Relaxed structures from a DFT study of Ga on Co's site at the basal ⟨a⟩ edge dislocation in Co (P63/mmc)

They can include metastable forms and reference structures, such as a clean host or a free molecule. Learned potentials proposed many of the starting structures, and made any amorphous part.

The defect in the perfect supercell (Co255Ga, net moment 420.2 μB), relaxed in RPBE with the first 22 atoms held:
256
Lattice="20.1267 0 0 10.0633 16.312 0 0 0 8.7151" pbc="T T T"
Co 8.805 6.117 0.726
Co 11.321 6.117 0.726
Co 18.869 10.195 0.726
Co 21.385 10.195 0.726
Co 10.063 0 1.453
Co 10.063 4.078 1.453
Co 20.127 12.234 1.453
Co 10.063 2.039 2.905
Co 10.063 6.117 2.905
Co 20.127 10.195 2.905
Co 20.126 14.273 2.905
Co 8.805 6.117 5.084
Co 11.321 6.117 5.084
Co 18.869 10.195 5.084
Co 21.385 10.195 5.084
Co 10.063 0 5.81
Co 10.063 4.078 5.81
Co 20.127 12.234 5.81
Co 10.063 2.039 7.263
Co 10.063 6.117 7.263
Co 20.127 10.195 7.263
Co 20.126 14.273 7.263
Co 3.782 2.042 0.726
Co 6.293 2.039 0.727
Co 8.807 2.039 0.727
Co 11.32 2.039 0.726
Co 13.835 2.039 0.727
Co 16.345 2.042 0.726
Co 18.854 2.082 0.722
Co 21.4 2.082 0.721
Co 3.775 6.119 0.726
Co 6.29 6.117 0.726
Co 13.837 6.117 0.726
Co 16.352 6.119 0.727
Co 18.868 6.123 0.727
Co 21.387 6.123 0.727
Co 6.289 10.193 0.726
Co 8.804 10.189 0.726
Co 11.323 10.189 0.727
Co 13.839 10.193 0.727
Co 16.354 10.195 0.726
Co 23.9 10.195 0.726
Co 8.791 14.231 0.721
Co 11.336 14.231 0.721
Co 13.846 14.27 0.726
Co 16.356 14.273 0.728
Co 18.871 14.273 0.727
Co 21.384 14.273 0.726
Co 23.899 14.273 0.727
Co 26.409 14.27 0.726
Co 2.55 -0.001 1.448
Co 17.575 0 1.448
Ga -0.001 0 1.452
Co 5.032 0 1.452
Co 7.55 0 1.452
Co 12.574 0 1.452
Co 15.092 0 1.452
Co 2.518 4.079 1.451
Co 5.032 4.079 1.452
Co 7.548 4.078 1.452
Co 12.577 4.078 1.452
Co 15.092 4.079 1.451
Co 17.607 4.079 1.451
Co 20.126 4.098 1.452
Co 5.03 8.156 1.452
Co 7.545 8.155 1.452
Co 10.062 8.153 1.451
Co 12.578 8.155 1.452
Co 15.094 8.156 1.452
Co 17.609 8.157 1.452
Co 20.126 8.158 1.452
Co 22.642 8.157 1.452
Co 10.062 12.213 1.452
Co 12.581 12.233 1.451
Co 15.096 12.232 1.452
Co 17.611 12.233 1.452
Co 22.641 12.233 1.452
Co 25.155 12.233 1.452
Co 27.67 12.233 1.451
Co 2.521 2.04 2.908
Co 5.034 2.04 2.905
Co 7.549 2.039 2.905
Co 12.578 2.039 2.905
Co 15.093 2.041 2.906
Co 17.607 2.04 2.909
Co 20.127 2.08 2.922
Co 5.032 6.117 2.905
Co 7.548 6.116 2.905
Co 12.579 6.116 2.905
Co 15.095 6.117 2.905
Co 17.611 6.122 2.906
Co 20.127 6.123 2.908
Co 22.643 6.122 2.906
Co 7.548 10.19 2.906
Co 10.064 10.189 2.908
Co 12.58 10.19 2.906
Co 15.096 10.194 2.905
Co 17.612 10.196 2.905
Co 22.643 10.196 2.905
Co 25.158 10.195 2.905
Co 10.064 14.23 2.923
Co 12.584 14.272 2.909
Co 15.098 14.271 2.906
Co 17.613 14.273 2.906
Co 22.641 14.273 2.905
Co 25.156 14.272 2.906
Co 27.67 14.272 2.909
Co 3.78 0 3.631
Co 6.291 0 3.63
Co 8.805 0 3.632
Co 11.319 0 3.631
Co 13.833 0 3.63
Co 16.344 0 3.632
Co 3.773 4.079 3.63
Co 6.289 4.078 3.63
Co 8.804 4.078 3.631
Co 11.32 4.078 3.631
Co 13.835 4.078 3.63
Co 16.352 4.08 3.629
Co 18.867 4.079 3.633
Co 21.384 4.079 3.633
Co 6.288 8.155 3.631
Co 8.803 8.155 3.631
Co 11.32 8.154 3.631
Co 13.836 8.155 3.63
Co 16.351 8.157 3.63
Co 18.867 8.157 3.631
Co 21.384 8.157 3.631
Co 23.9 8.157 3.631
Co 8.803 12.233 3.633
Co 11.32 12.232 3.633
Co 13.836 12.232 3.63
Co 16.352 12.234 3.63
Co 18.868 12.234 3.631
Co 21.383 12.234 3.631
Co 23.898 12.234 3.63
Co 26.415 12.232 3.63
Co 1.271 -0.001 3.661
Co 18.853 0 3.661
Co 1.26 2.043 5.092
Co 3.776 2.04 5.084
Co 6.292 2.039 5.084
Co 8.807 2.039 5.084
Co 11.321 2.039 5.084
Co 13.836 2.039 5.084
Co 16.352 2.04 5.084
Co 18.867 2.043 5.092
Co 3.775 6.118 5.084
Co 6.29 6.117 5.084
Co 13.837 6.117 5.084
Co 16.353 6.118 5.084
Co 18.869 6.12 5.086
Co 21.385 6.12 5.086
Co 6.29 10.194 5.084
Co 8.806 10.192 5.086
Co 11.322 10.192 5.086
Co 13.838 10.194 5.084
Co 16.354 10.195 5.084
Co 23.9 10.195 5.084
Co 8.804 14.269 5.092
Co 11.324 14.269 5.093
Co 13.839 14.272 5.084
Co 16.355 14.273 5.084
Co 18.87 14.273 5.084
Co 21.384 14.273 5.084
Co 23.899 14.273 5.084
Co 26.415 14.272 5.084
Co -0.001 0 5.816
Co 2.515 -0.001 5.809
Co 5.032 0 5.809
Co 7.548 0 5.81
Co 12.576 0 5.809
Co 15.092 0 5.809
Co 17.609 0 5.81
Co 2.516 4.08 5.809
Co 5.032 4.078 5.808
Co 7.547 4.077 5.809
Co 12.578 4.078 5.809
Co 15.093 4.078 5.808
Co 17.608 4.08 5.809
Co 20.125 4.082 5.812
Co 5.03 8.156 5.809
Co 7.545 8.155 5.809
Co 10.062 8.155 5.809
Co 12.578 8.155 5.809
Co 15.094 8.156 5.809
Co 17.609 8.157 5.809
Co 20.125 8.157 5.809
Co 22.642 8.157 5.809
Co 7.545 12.231 5.809
Co 10.062 12.23 5.813
Co 12.579 12.231 5.809
Co 15.095 12.233 5.808
Co 17.611 12.234 5.809
Co 22.641 12.234 5.809
Co 25.156 12.233 5.808
Co 2.524 2.042 7.26
Co 5.036 2.04 7.262
Co 7.55 2.039 7.263
Co 12.578 2.039 7.263
Co 15.092 2.04 7.262
Co 17.604 2.042 7.261
Co 20.127 2.042 7.264
Co 5.033 6.117 7.263
Co 7.548 6.116 7.263
Co 12.579 6.116 7.263
Co 15.094 6.117 7.263
Co 17.61 6.119 7.263
Co 20.127 6.122 7.264
Co 22.645 6.12 7.263
Co 7.547 10.193 7.263
Co 10.064 10.19 7.265
Co 12.581 10.193 7.263
Co 15.096 10.195 7.263
Co 17.611 10.196 7.263
Co 22.643 10.196 7.263
Co 25.158 10.195 7.263
Co 10.064 14.271 7.264
Co 12.587 14.27 7.261
Co 15.1 14.272 7.262
Co 17.613 14.273 7.263
Co 22.641 14.273 7.263
Co 25.155 14.272 7.262
Co 27.667 14.271 7.261
Co 1.279 0.001 7.963
Co 3.786 0 7.985
Co 6.292 0 7.989
Co 8.806 0 7.989
Co 11.318 0 7.988
Co 13.832 0 7.989
Co 16.339 0 7.985
Co 18.846 0 7.964
Co 3.775 4.08 7.987
Co 6.29 4.078 7.988
Co 8.805 4.078 7.988
Co 11.319 4.078 7.988
Co 13.834 4.078 7.988
Co 16.349 4.081 7.987
Co 18.865 4.08 7.987
Co 21.386 4.079 7.987
Co 6.288 8.156 7.988
Co 8.804 8.155 7.987
Co 11.32 8.154 7.987
Co 13.836 8.156 7.988
Co 16.351 8.156 7.988
Co 18.867 8.157 7.987
Co 21.384 8.157 7.987
Co 23.899 8.156 7.988
Co 8.801 12.232 7.987
Co 11.322 12.232 7.987
Co 13.839 12.231 7.987
Co 16.354 12.233 7.988
Co 18.869 12.233 7.988
Co 21.383 12.234 7.988
Co 23.898 12.234 7.988
Co 26.412 12.231 7.987
